Relaxed structures from a DFT study of ring-C6 adsorbed on Al-terminated RuAl(100)

They can include metastable forms and reference structures, such as a clean host or a free molecule. Learned potentials proposed many of the starting structures, and made any amorphous part.

A slab (Al48C6Ru36), relaxed in rev-vdW-DF2 with the first 48 atoms held:
90
Lattice="10.7907 0 0 -4.1503 9.9606 0 0 0 25" pbc="T T F"
Al 0 0 6
Al 4.15 0.83 6
Al 8.3 1.66 6
Al 1.66 2.49 6
Al 5.81 3.32 6
Al -0.83 4.15 6
Al 3.32 4.98 6
Al 7.471 5.81 6
Al 0.83 6.64 6
Al 4.98 7.471 6
Al -1.66 8.3 6
Al 2.49 9.131 6
Ru 2.075 0.415 7.496
Ru 6.225 1.245 7.496
Ru -0.415 2.075 7.496
Ru 3.735 2.905 7.496
Ru 7.886 3.735 7.496
Ru 1.245 4.565 7.496
Ru 5.395 5.395 7.496
Ru -1.245 6.225 7.496
Ru 2.905 7.056 7.496
Ru 7.055 7.886 7.496
Ru 0.415 8.716 7.496
Ru 4.565 9.546 7.496
Al 0 0 8.993
Al 4.15 0.83 8.993
Al 8.3 1.66 8.993
Al 1.66 2.49 8.993
Al 5.81 3.32 8.993
Al -0.83 4.15 8.993
Al 3.32 4.98 8.993
Al 7.471 5.81 8.993
Al 0.83 6.64 8.993
Al 4.98 7.471 8.993
Al -1.66 8.3 8.993
Al 2.49 9.131 8.993
Ru 2.075 0.415 10.489
Ru 6.225 1.245 10.489
Ru -0.415 2.075 10.489
Ru 3.735 2.905 10.489
Ru 7.886 3.735 10.489
Ru 1.245 4.565 10.489
Ru 5.395 5.395 10.489
Ru -1.245 6.225 10.489
Ru 2.905 7.056 10.489
Ru 7.055 7.886 10.489
Ru 0.415 8.716 10.489
Ru 4.565 9.546 10.489
Al 0.022 0.017 11.943
Al 3.314 4.953 11.942
Al 4.988 7.465 11.938
Al 4.15 0.83 11.969
Al 8.281 1.681 11.991
Al 1.628 2.512 11.983
Al 5.824 3.308 11.966
Al -0.829 4.149 11.999
Al 7.502 5.789 11.979
Al 0.803 6.651 11.991
Al -1.644 8.293 11.966
Al 2.479 9.138 11.954
Ru 2.906 6.998 13.441
Ru 4.619 9.568 13.442
Ru 2.057 0.419 13.511
Ru 3.724 2.92 13.511
Ru 5.403 5.403 13.488
Ru 7.052 7.876 13.488
Ru 6.191 1.203 13.567
Ru -0.461 2.063 13.588
Ru 7.883 3.693 13.592
Ru 1.239 4.613 13.588
Ru -1.207 6.244 13.592
Ru 0.441 8.763 13.567
Al 4.985 7.467 14.739
Al 2.727 8.973 14.689
Al 4.006 0.926 14.831
Al 1.629 2.511 14.777
Al 5.787 3.357 14.768
Al -0.836 4.154 14.835
Al 3.34 4.984 14.794
Al 7.483 5.802 14.778
Al -1.703 8.307 14.768
Al 6.645 9.941 14.794
Al 8.271 1.603 15.059
Al 0.871 6.689 15.06
C 5.907 0.548 15.685
C 0.936 9.274 15.685
C 7.114 0.709 16.537
C 1.254 8.1 16.536
C 2.184 8.569 17.468
C 2.887 9.632 17.468

A slab (Al48C6Ru36), relaxed in rev-vdW-DF2 with the first 48 atoms held:
90
Lattice="10.7907 0 0 -4.1503 9.9606 0 0 0 25" pbc="T T F"
Al 0 0 6
Al 4.15 0.83 6
Al 8.3 1.66 6
Al 1.66 2.49 6
Al 5.81 3.32 6
Al -0.83 4.15 6
Al 3.32 4.98 6
Al 7.471 5.81 6
Al 0.83 6.64 6
Al 4.98 7.471 6
Al -1.66 8.3 6
Al 2.49 9.131 6
Ru 2.075 0.415 7.496
Ru 6.225 1.245 7.496
Ru -0.415 2.075 7.496
Ru 3.735 2.905 7.496
Ru 7.886 3.735 7.496
Ru 1.245 4.565 7.496
Ru 5.395 5.395 7.496
Ru -1.245 6.225 7.496
Ru 2.905 7.056 7.496
Ru 7.055 7.886 7.496
Ru 0.415 8.716 7.496
Ru 4.565 9.546 7.496
Al 0 0 8.993
Al 4.15 0.83 8.993
Al 8.3 1.66 8.993
Al 1.66 2.49 8.993
Al 5.81 3.32 8.993
Al -0.83 4.15 8.993
Al 3.32 4.98 8.993
Al 7.471 5.81 8.993
Al 0.83 6.64 8.993
Al 4.98 7.471 8.993
Al -1.66 8.3 8.993
Al 2.49 9.131 8.993
Ru 2.075 0.415 10.489
Ru 6.225 1.245 10.489
Ru -0.415 2.075 10.489
Ru 3.735 2.905 10.489
Ru 7.886 3.735 10.489
Ru 1.245 4.565 10.489
Ru 5.395 5.395 10.489
Ru -1.245 6.225 10.489
Ru 2.905 7.056 10.489
Ru 7.055 7.886 10.489
Ru 0.415 8.716 10.489
Ru 4.565 9.546 10.489
Al -0.839 4.137 11.943
Al 4.144 0.838 11.979
Al 8.302 1.662 11.952
Al 1.681 2.442 11.961
Al 5.793 3.335 11.968
Al 3.331 5.007 11.985
Al 7.418 5.811 11.961
Al 0.837 6.65 11.956
Al 4.989 7.468 11.979
Al -1.64 8.32 11.985
Al 2.491 9.132 11.97
Al -4.131 9.95 11.968
Ru 1.264 4.505 13.443
Ru -1.307 6.22 13.444
Ru 6.224 1.272 13.515
Ru -0.407 2.063 13.506
Ru 7.872 3.738 13.506
Ru 4.59 9.555 13.515
Ru 2.102 0.369 13.586
Ru 3.721 2.964 13.562
Ru 5.343 5.403 13.587
Ru 2.868 7.092 13.569
Ru 7.115 7.896 13.562
Ru 0.464 8.695 13.568
Al -0.837 4.139 14.738
Al 0.672 6.404 14.683
Al 0.013 0.004 14.81
Al 4.154 0.89 14.766
Al 8.315 1.682 14.779
Al 1.657 2.464 14.79
Al 5.809 3.334 14.81
Al 7.447 5.798 14.79
Al 5.034 7.497 14.766
Al 2.588 9.279 14.828
Al 3.251 5.016 15.057
Al -1.6 8.252 15.056
C 2.208 7.371 15.679
C 0.976 8.194 15.679
C 2.371 6.173 16.544
C -0.193 7.886 16.543
C 1.345 6.266 17.485
C 0.283 6.973 17.485

A slab (Al48C6Ru36), relaxed in rev-vdW-DF2 with the first 48 atoms held:
90
Lattice="10.7907 0 0 -4.1503 9.9606 0 0 0 25" pbc="T T F"
Al 0 0 6
Al 4.15 0.83 6
Al 8.3 1.66 6
Al 1.66 2.49 6
Al 5.81 3.32 6
Al -0.83 4.15 6
Al 3.32 4.98 6
Al 7.471 5.81 6
Al 0.83 6.64 6
Al 4.98 7.471 6
Al -1.66 8.3 6
Al 2.49 9.131 6
Ru 2.075 0.415 7.496
Ru 6.225 1.245 7.496
Ru -0.415 2.075 7.496
Ru 3.735 2.905 7.496
Ru 7.886 3.735 7.496
Ru 1.245 4.565 7.496
Ru 5.395 5.395 7.496
Ru -1.245 6.225 7.496
Ru 2.905 7.056 7.496
Ru 7.055 7.886 7.496
Ru 0.415 8.716 7.496
Ru 4.565 9.546 7.496
Al 0 0 8.993
Al 4.15 0.83 8.993
Al 8.3 1.66 8.993
Al 1.66 2.49 8.993
Al 5.81 3.32 8.993
Al -0.83 4.15 8.993
Al 3.32 4.98 8.993
Al 7.471 5.81 8.993
Al 0.83 6.64 8.993
Al 4.98 7.471 8.993
Al -1.66 8.3 8.993
Al 2.49 9.131 8.993
Ru 2.075 0.415 10.489
Ru 6.225 1.245 10.489
Ru -0.415 2.075 10.489
Ru 3.735 2.905 10.489
Ru 7.886 3.735 10.489
Ru 1.245 4.565 10.489
Ru 5.395 5.395 10.489
Ru -1.245 6.225 10.489
Ru 2.905 7.056 10.489
Ru 7.055 7.886 10.489
Ru 0.415 8.716 10.489
Ru 4.565 9.546 10.489
Al 0.012 0.006 11.982
Al 4.137 0.813 12.003
Al 8.32 1.656 11.959
Al 1.66 2.478 11.982
Al 5.807 3.331 11.955
Al -0.818 4.133 11.958
Al 3.312 4.988 11.969
Al 7.458 5.809 11.954
Al 0.844 6.659 11.998
Al 4.97 7.476 11.968
Al -1.65 8.321 12.002
Al 2.478 9.113 11.998
Ru 6.236 1.246 13.444
Ru -1.241 6.216 13.44
Ru -0.412 2.073 13.53
Ru 3.735 2.92 13.498
Ru 7.888 3.735 13.503
Ru 1.24 4.571 13.543
Ru 5.396 5.396 13.522
Ru 2.891 7.066 13.532
Ru 7.041 7.88 13.496
Ru 4.56 9.549 13.543
Ru 2.119 0.387 13.596
Ru 0.397 8.727 13.594
Al 8.279 1.664 14.78
Al 1.672 2.474 14.796
Al 5.819 3.299 14.766
Al -0.841 4.169 14.78
Al 3.32 4.991 14.79
Al 7.495 5.813 14.767
Al 4.972 7.468 14.791
Al -4.129 9.956 14.798
Al 0.825 6.592 14.931
Al 2.533 9.157 14.93
Al 4.22 0.998 14.983
Al -1.791 8.171 14.98
C 0.288 7.935 16.316
C 1.085 9.132 16.315
C 4.677 0.454 16.84
C -1.11 7.967 16.829
C 3.667 0.104 17.681
C -1.231 9.034 17.685

A slab (Al48C6Ru36), relaxed in rev-vdW-DF2 with the first 48 atoms held:
90
Lattice="10.7907 0 0 -4.1503 9.9606 0 0 0 25" pbc="T T F"
Al 0 0 6
Al 4.15 0.83 6
Al 8.3 1.66 6
Al 1.66 2.49 6
Al 5.81 3.32 6
Al -0.83 4.15 6
Al 3.32 4.98 6
Al 7.471 5.81 6
Al 0.83 6.64 6
Al 4.98 7.471 6
Al -1.66 8.3 6
Al 2.49 9.131 6
Ru 2.075 0.415 7.496
Ru 6.225 1.245 7.496
Ru -0.415 2.075 7.496
Ru 3.735 2.905 7.496
Ru 7.886 3.735 7.496
Ru 1.245 4.565 7.496
Ru 5.395 5.395 7.496
Ru -1.245 6.225 7.496
Ru 2.905 7.056 7.496
Ru 7.055 7.886 7.496
Ru 0.415 8.716 7.496
Ru 4.565 9.546 7.496
Al 0 0 8.993
Al 4.15 0.83 8.993
Al 8.3 1.66 8.993
Al 1.66 2.49 8.993
Al 5.81 3.32 8.993
Al -0.83 4.15 8.993
Al 3.32 4.98 8.993
Al 7.471 5.81 8.993
Al 0.83 6.64 8.993
Al 4.98 7.471 8.993
Al -1.66 8.3 8.993
Al 2.49 9.131 8.993
Ru 2.075 0.415 10.489
Ru 6.225 1.245 10.489
Ru -0.415 2.075 10.489
Ru 3.735 2.905 10.489
Ru 7.886 3.735 10.489
Ru 1.245 4.565 10.489
Ru 5.395 5.395 10.489
Ru -1.245 6.225 10.489
Ru 2.905 7.056 10.489
Ru 7.055 7.886 10.489
Ru 0.415 8.716 10.489
Ru 4.565 9.546 10.489
Al 8.276 1.623 11.921
Al -0.805 4.187 11.921
Al 0.842 6.659 11.949
Al 2.478 9.112 11.949
Al 4.086 0.84 11.998
Al 1.719 2.474 12.009
Al 5.752 3.337 12.009
Al 3.385 4.97 11.998
Al 7.433 5.858 12.009
Al 5.014 7.415 11.998
Al -1.694 8.356 11.998
Al -4.113 9.913 12.009
Ru 6.174 1.242 13.445
Ru -0.443 2.094 13.377
Ru 7.914 3.717 13.377
Ru 1.296 4.569 13.445
Ru -1.261 6.274 13.445
Ru 4.582 9.497 13.445
Ru 2.918 7.047 13.532
Ru 0.403 8.724 13.532
Ru 1.988 0.473 13.694
Ru 3.735 2.905 13.685
Ru 5.482 5.337 13.694
Ru 7.055 7.886 13.686
Al 8.242 1.572 14.675
Al -0.771 4.238 14.675
Al 4.144 0.814 14.842
Al 3.327 4.996 14.842
Al 0.809 6.609 14.751
Al 4.968 7.458 14.842
Al -1.648 8.313 14.842
Al 2.511 9.162 14.751
Al 10.63 0.126 15.035
Al 1.482 2.59 15.034
Al 5.988 3.221 15.034
Al 7.63 5.685 15.035
C 9.751 1.572 16.481
C -0.191 2.845 16.482
C 7.66 2.967 16.482
C 8.508 4.239 16.481
C 8.41 1.825 16.691
C -0.941 3.986 16.692

A slab (Al48C6Ru36), relaxed in rev-vdW-DF2 with the first 48 atoms held:
90
Lattice="10.7907 0 0 -4.1503 9.9606 0 0 0 25" pbc="T T F"
Al 0 0 6
Al 4.15 0.83 6
Al 8.3 1.66 6
Al 1.66 2.49 6
Al 5.81 3.32 6
Al -0.83 4.15 6
Al 3.32 4.98 6
Al 7.471 5.81 6
Al 0.83 6.64 6
Al 4.98 7.471 6
Al -1.66 8.3 6
Al 2.49 9.131 6
Ru 2.075 0.415 7.496
Ru 6.225 1.245 7.496
Ru -0.415 2.075 7.496
Ru 3.735 2.905 7.496
Ru 7.886 3.735 7.496
Ru 1.245 4.565 7.496
Ru 5.395 5.395 7.496
Ru -1.245 6.225 7.496
Ru 2.905 7.056 7.496
Ru 7.055 7.886 7.496
Ru 0.415 8.716 7.496
Ru 4.565 9.546 7.496
Al 0 0 8.993
Al 4.15 0.83 8.993
Al 8.3 1.66 8.993
Al 1.66 2.49 8.993
Al 5.81 3.32 8.993
Al -0.83 4.15 8.993
Al 3.32 4.98 8.993
Al 7.471 5.81 8.993
Al 0.83 6.64 8.993
Al 4.98 7.471 8.993
Al -1.66 8.3 8.993
Al 2.49 9.131 8.993
Ru 2.075 0.415 10.489
Ru 6.225 1.245 10.489
Ru -0.415 2.075 10.489
Ru 3.735 2.905 10.489
Ru 7.886 3.735 10.489
Ru 1.245 4.565 10.489
Ru 5.395 5.395 10.489
Ru -1.245 6.225 10.489
Ru 2.905 7.056 10.489
Ru 7.055 7.886 10.489
Ru 0.415 8.716 10.489
Ru 4.565 9.546 10.489
Al -0.008 0.021 11.978
Al 4.159 0.809 11.962
Al 8.323 1.661 11.979
Al 1.642 2.501 12.001
Al 5.823 3.325 11.957
Al -0.813 4.138 12.001
Al 3.3 4.99 11.997
Al 7.448 5.81 11.962
Al 0.846 6.626 11.997
Al 4.976 7.467 11.971
Al -1.661 8.313 11.957
Al 2.489 9.125 11.971
Ru 3.748 2.903 13.442
Ru -1.252 6.236 13.443
Ru 2.079 0.405 13.496
Ru 6.236 1.239 13.525
Ru 7.875 3.735 13.496
Ru 5.381 5.392 13.54
Ru 2.892 7.036 13.526
Ru 7.045 7.893 13.525
Ru 0.417 8.7 13.54
Ru 4.567 9.549 13.515
Ru -0.381 2.126 13.6
Ru 1.232 4.545 13.593
Al 0.003 0.027 14.797
Al 4.149 0.844 14.768
Al 8.324 1.673 14.796
Al 5.799 3.313 14.774
Al 7.484 5.815 14.768
Al 4.956 7.472 14.792
Al -1.662 8.287 14.775
Al 2.501 9.109 14.792
Al 3.366 4.972 14.93
Al 0.804 6.679 14.93
Al 1.795 2.358 14.989
Al -1.003 4.224 14.989
C 2.026 4.438 16.321
C 0.83 5.236 16.321
C 2.001 3.043 16.838
C -0.449 4.676 16.84
C 0.934 2.945 17.692
C -0.117 3.659 17.691
